Relaxed point defects in TiSi (Pnma)

Each is one defect in a periodic cell, named by the atoms that it adds and removes. Nearby atoms may have rearranged, and its site needn't be the most stable one. Unless it was free, the lattice is the bulk crystal's, which may come from another functional.

P in place of one Ti atom (PSi32Ti31), relaxed in r2SCAN:
64
Lattice="0 0 9.9795 6.5083 -7.2619 -4.9897 6.5083 7.2619 4.9897" pbc="T T T"
Si 6.847 -6.352 -1.77
Ti 8.633 -4.492 -1.814
Si 6.797 -2.683 -1.738
Ti 5.38 -4.542 -0.665
Si 3.558 -2.699 -0.686
Si 10.075 -2.716 -0.704
Ti 7.683 -2.71 0.657
Si 2.874 -0.862 0.73
Si 9.508 -0.899 0.735
Ti 7.66 0.91 0.652
Si 6.228 -4.507 1.744
Si 6.236 -0.904 1.786
Ti 10.949 0.91 1.841
Ti 4.413 -2.706 1.854
Ti 4.419 0.91 1.858
Si 6.808 -6.352 3.082
Ti 8.632 -4.519 3.119
Ti 8.639 -0.912 3.147
Ti 8.639 2.732 3.147
Si 6.808 -2.723 3.237
Ti 2.125 -0.95 3.176
Si 6.814 0.91 3.224
Si 6.808 4.543 3.237
Ti 5.375 -4.567 4.342
Si 3.567 -2.726 4.286
Si 10.066 -2.743 4.304
Ti 11.888 -0.9 4.325
Si 3.546 0.91 4.26
Si 10.072 0.91 4.257
Ti 5.38 -0.899 4.359
Ti 5.38 2.719 4.359
P 6.807 -6.352 5.357
Ti 1.148 0.91 5.613
Ti 7.681 0.91 5.639
Ti 7.683 -2.655 5.653
Si 2.992 -0.903 5.723
Si 9.52 -0.897 5.712
Si 2.992 2.723 5.723
Si 9.52 2.716 5.712
Ti 7.683 4.476 5.653
Si 6.336 -4.506 6.77
Si 6.23 -0.891 6.778
Ti 10.931 0.91 6.842
Si 6.23 2.711 6.778
Si 6.335 6.326 6.77
Ti 4.43 -2.727 6.867
Ti 4.413 0.91 6.866
Ti 4.43 4.547 6.867
Ti 2.124 -0.923 8.109
Ti 8.64 -0.914 8.121
Ti 8.64 2.734 8.121
Si 6.82 0.91 8.219
Si 6.797 4.503 8.242
Si 10.016 0.91 9.242
Ti 11.883 -0.875 9.332
Si 3.503 0.91 9.269
Ti 5.377 -0.876 9.361
Ti 5.377 2.696 9.361
Ti 7.683 4.53 10.637
Si 2.874 2.682 10.71
Si 9.508 2.718 10.715
Si 6.228 6.327 11.724
Si 6.237 2.724 11.766
Ti 4.413 4.526 11.833

P in place of one Si atom (PSi31Ti32), relaxed in r2SCAN:
64
Lattice="0 0 9.9795 6.5083 -7.2619 -4.9897 6.5083 7.2619 4.9897" pbc="T T T"
P 6.806 -6.352 -1.778
Ti 8.598 -4.566 -1.85
Si 6.798 -2.723 -1.772
Ti 5.384 -4.567 -0.654
Si 3.552 -2.725 -0.717
Si 10.046 -2.727 -0.721
Ti 7.656 -2.719 0.641
Ti 7.656 0.91 0.644
Si 2.971 -0.906 0.728
Si 9.485 -0.904 0.724
Ti 1.14 0.91 0.671
Si 6.228 -4.539 1.769
Si 6.226 -0.906 1.776
Ti 4.404 -2.722 1.857
Ti 4.402 0.91 1.86
Ti 10.937 0.91 1.873
Ti 8.625 -4.534 3.139
Ti 2.09 -0.875 3.14
Ti 8.624 -0.909 3.136
Ti 8.623 2.729 3.135
Si 6.807 -6.352 3.218
Si 6.8 -2.723 3.216
Si 6.801 0.91 3.219
Si 6.8 4.543 3.216
Ti 5.368 -4.538 4.346
Si 3.537 -2.715 4.268
Si 10.06 -2.717 4.272
Ti 11.893 -0.875 4.336
Si 3.561 0.91 4.276
Si 10.034 0.91 4.275
Ti 5.37 -0.909 4.351
Ti 5.37 2.729 4.351
Ti 7.657 -2.721 5.63
Ti 1.135 0.91 5.598
Ti 7.656 0.91 5.632
Ti 7.657 4.54 5.63
Si 2.965 -0.901 5.713
Si 9.482 -0.908 5.716
Si 2.965 2.721 5.713
Si 9.482 2.727 5.716
Si 6.214 -4.515 6.748
Si 6.215 6.335 6.748
Ti 4.398 -2.716 6.845
Si 6.225 -0.904 6.765
Ti 10.912 0.91 6.845
Si 6.225 2.724 6.765
Ti 4.398 4.535 6.845
Ti 4.399 0.91 6.851
Ti 2.117 -0.908 8.129
Ti 8.623 -0.908 8.128
Ti 8.623 2.728 8.127
Si 6.798 0.91 8.209
Si 6.798 4.543 8.208
Ti 5.369 -0.906 9.344
Ti 11.876 -0.904 9.336
Si 3.542 0.91 9.266
Si 10.053 0.91 9.261
Ti 5.369 2.726 9.344
Ti 7.656 4.539 10.62
Si 2.971 2.726 10.708
Si 9.485 2.724 10.704
Si 6.228 6.359 11.748
Si 6.225 2.725 11.756
Ti 4.404 4.541 11.837

One interstitial H atom (HSi16Ti16), relaxed in r2SCAN with the lattice free:
33
Lattice="-6.4917 0 -4.9868 6.5044 0 -5.0035 -0.019 -7.2786 14.9854" pbc="T T T"
Ti -1.162 -0.883 -5.635
Si -3.583 -0.883 -4.335
Si 2.952 -0.883 -4.293
Si -0.235 -0.883 -3.261
Si 6.186 -0.883 -3.237
H -2.445 -0.883 -2.214
Ti -4.376 -0.883 -1.874
Ti 2.099 -0.883 -1.878
Si 0.27 -2.699 -1.782
Si -2.996 -2.736 -0.685
Si 3.517 -2.709 -0.739
Ti -1.178 -0.883 -0.669
Ti -5.371 -2.722 0.637
Ti 1.116 -2.704 0.637
Si -0.316 -4.528 1.775
Ti -2.133 -2.711 1.856
Ti 4.366 -2.656 1.857
Ti -4.419 -4.526 3.142
Ti 2.079 -4.519 3.134
Si 0.261 -2.698 3.21
Ti 5.334 -4.522 4.342
Ti -1.164 -4.523 4.35
Ti 1.11 -6.341 5.632
Si -3.56 -4.499 5.734
Si 2.938 -4.546 5.725
Si -0.322 -4.517 6.77
Ti 4.359 -6.389 6.852
Ti -2.139 -6.334 6.851
Si -6.241 -6.346 8.217
Si 0.254 -6.346 8.205
Si -2.994 -6.336 9.26
Si 3.489 -6.309 9.297
Ti 1.115 -6.323 10.619

One interstitial F atom (FSi32Ti32), relaxed in r2SCAN with the lattice free:
65
Lattice="-0.0152 0 10.0302 6.5241 7.2792 5.0051 -6.5241 7.2792 -5.0051" pbc="T T T"
Ti -4.417 6.36 -1.873
Si -2.972 4.542 -0.73
Ti -1.15 6.372 -0.654
Ti -1.152 2.717 -0.646
Si -3.036 8.105 -0.624
Ti -1.11 9.996 -0.595
Ti -5.412 8.181 0.652
Si -3.566 9.996 0.709
Si -3.565 6.336 0.756
Si -0.314 2.717 1.784
Si -0.301 6.362 1.774
Si -0.29 9.996 1.801
Si -0.301 13.631 1.774
Ti -2.131 4.533 1.863
Ti -2.122 8.177 1.874
Ti -2.122 11.816 1.874
Ti 2.037 2.717 3.147
Ti -4.439 6.341 3.149
Ti 2.107 6.354 3.132
Ti 2.119 9.996 3.141
Si 0.258 0.891 3.23
Si 0.258 4.544 3.23
Si 0.28 8.176 3.227
Si 0.28 11.816 3.227
Si -2.988 4.538 4.291
Si -3.006 8.152 4.256
Si 3.552 8.172 4.275
Ti -1.168 2.717 4.375
Si 3.488 4.608 4.381
Ti 5.374 6.341 4.351
Ti -1.163 6.366 4.371
Ti -1.189 9.996 4.364
Ti 1.162 8.151 5.627
Si -3.632 9.996 5.566
Ti 1.162 11.842 5.627
Ti 1.112 4.533 5.657
Si -3.586 6.346 5.728
Ti -5.409 8.17 5.663
Si 2.978 9.996 5.713
Si 2.959 6.377 5.761
Si -0.152 9.996 6.689
Si -0.324 2.717 6.8
Si -0.296 6.354 6.788
Ti -2.134 8.115 6.845
Ti -2.134 11.878 6.845
Si -0.296 13.639 6.789
Ti -2.14 4.55 6.876
Ti 4.393 8.181 6.868
F -2.436 9.996 7.776
Ti 2.088 2.717 8.116
Ti 2.135 9.996 8.145
Si 0.263 0.895 8.246
Si 0.263 4.539 8.246
Ti 2.085 6.373 8.154
Si 0.27 8.197 8.221
Si 0.27 11.796 8.221
Si 3.518 4.562 9.261
Si 3.536 8.176 9.296
Ti 5.361 6.348 9.376
Ti 1.115 4.543 10.668
Si 2.938 6.368 10.733
Ti 1.115 8.19 10.656
Si 2.959 9.996 10.745
Ti 1.115 11.803 10.656
Ti 4.384 8.163 11.881

One interstitial B atom (BSi32Ti32), relaxed in r2SCAN with the lattice free:
65
Lattice="-0.0094 0 -9.9708 -6.4939 -7.3283 4.9793 -6.4939 7.3283 4.9792" pbc="T T T"
Ti -2.101 0.931 -8.12
Si -2.954 -2.707 -5.694
Si -2.965 0.943 -5.713
Ti -1.139 -0.884 -5.619
Ti -5.352 -2.737 -4.342
Si -3.582 -0.854 -4.29
Ti -5.376 0.938 -4.342
Si -3.539 2.753 -4.258
Ti -5.376 4.567 -4.342
Si -6.778 -4.575 -3.212
Si -6.783 -0.911 -3.21
Si -6.812 2.753 -3.222
Si -6.783 6.417 -3.21
Ti -8.595 -2.754 -3.141
Ti -8.605 0.907 -3.136
Ti -2.096 0.918 -3.134
Ti -8.605 4.599 -3.136
Ti -4.336 -4.575 -1.866
Ti -4.393 -0.888 -1.85
Si -6.19 -6.404 -1.778
Si -6.19 -2.747 -1.778
Si -6.234 0.928 -1.768
Ti -4.402 2.753 -1.85
Si -6.234 4.577 -1.768
Si -9.459 -2.765 -0.734
Si -2.963 -2.703 -0.697
Si -9.447 0.885 -0.715
Si -2.958 0.934 -0.719
Ti -7.62 -4.575 -0.644
Ti -7.633 -0.938 -0.64
Ti -1.126 -0.89 -0.638
Ti -7.66 2.753 -0.601
Ti -5.324 -2.762 0.636
Ti -11.846 0.915 0.637
Ti -5.351 0.914 0.642
Ti -5.351 4.592 0.642
Si -10.076 -0.968 0.689
Si -3.521 -0.895 0.726
Si -10.04 2.753 0.694
Si -3.537 2.753 0.729
Si -6.763 -4.575 1.77
Ti -8.589 -2.741 1.845
Si -6.708 -0.967 1.764
Si -6.744 2.753 1.764
Si -6.707 6.473 1.764
Ti -8.593 0.688 1.854
Ti -8.593 4.818 1.854
B -8.686 2.753 2.142
Ti -4.343 -4.575 3.135
Ti -10.887 -0.935 3.129
Ti -4.369 -0.915 3.13
Ti -4.415 2.753 3.138
Si -6.178 -6.386 3.219
Si -6.178 -2.765 3.219
Si -6.184 0.88 3.212
Si -6.184 4.625 3.212
Ti -7.622 -4.575 4.346
Si -9.452 -2.756 4.26
Ti -7.62 -0.932 4.341
Si -9.457 0.88 4.282
Ti -7.649 2.753 4.292
Ti -11.818 0.939 5.615
Si -10.015 -0.928 5.705
Si -9.993 2.753 5.688
Ti -10.863 -0.908 8.109

One interstitial P atom (PSi32Ti32), relaxed in r2SCAN with the lattice free:
65
Lattice="-0.0387 0 -9.9964 -6.5366 -7.322 4.9727 -6.5366 7.3221 4.9727" pbc="T T T"
Ti -2.183 0.903 -8.175
Si -2.999 -2.741 -5.754
Si -3.021 0.917 -5.75
Ti -1.191 -0.916 -5.641
Ti -5.435 -2.766 -4.384
Ti -5.41 0.921 -4.374
Ti -5.41 4.571 -4.374
Si -3.622 -0.888 -4.321
Si -3.577 2.746 -4.3
Si -6.94 -4.576 -3.285
Si -6.869 -0.902 -3.276
Si -6.869 6.394 -3.276
Ti -8.719 -2.732 -3.202
Ti -8.678 0.931 -3.208
Ti -2.124 0.915 -3.172
Si -6.815 2.746 -3.153
Ti -8.678 4.562 -3.208
Ti -4.703 -4.576 -1.922
Ti -4.457 -0.925 -1.885
Ti -4.436 2.746 -1.877
Si -6.358 -6.442 -1.835
Si -6.358 -2.71 -1.835
Si -6.273 0.899 -1.788
Si -6.273 4.594 -1.788
Si -9.557 -2.747 -0.777
Si -9.536 0.911 -0.781
Si -2.997 0.908 -0.757
Ti -7.727 -4.576 -0.684
Si -2.992 -2.733 -0.723
Ti -7.728 -0.914 -0.669
Ti -1.147 -0.913 -0.672
Ti -7.709 2.746 -0.658
Ti -5.38 -2.782 0.563
Ti -11.971 0.936 0.588
Ti -5.391 0.91 0.607
Si -10.115 2.746 0.628
Ti -5.391 4.582 0.607
Si -10.159 -0.942 0.652
Si -3.567 -0.913 0.695
Si -3.566 2.746 0.683
Si -6.831 -4.576 1.728
Si -6.751 -0.983 1.727
Si -6.775 2.746 1.734
Si -6.751 6.475 1.727
Ti -8.661 -2.745 1.8
Ti -8.603 0.687 1.764
Ti -8.603 4.806 1.764
P -8.975 2.746 2.776
Ti -4.409 -4.576 3.106
Ti -10.993 -0.905 3.088
Ti -4.397 -0.942 3.108
Ti -4.407 2.746 3.104
Si -6.238 -6.381 3.19
Si -6.238 -2.771 3.19
Si -6.188 0.867 3.176
Si -6.188 4.625 3.176
Si -9.534 -2.738 4.216
Ti -7.715 -4.576 4.292
Ti -7.683 -0.917 4.3
Si -9.528 0.903 4.25
Ti -7.431 2.746 4.459
Ti -11.917 0.952 5.535
Si -10.103 -0.917 5.668
Si -10.085 2.746 5.691
Ti -10.934 -0.888 8.081
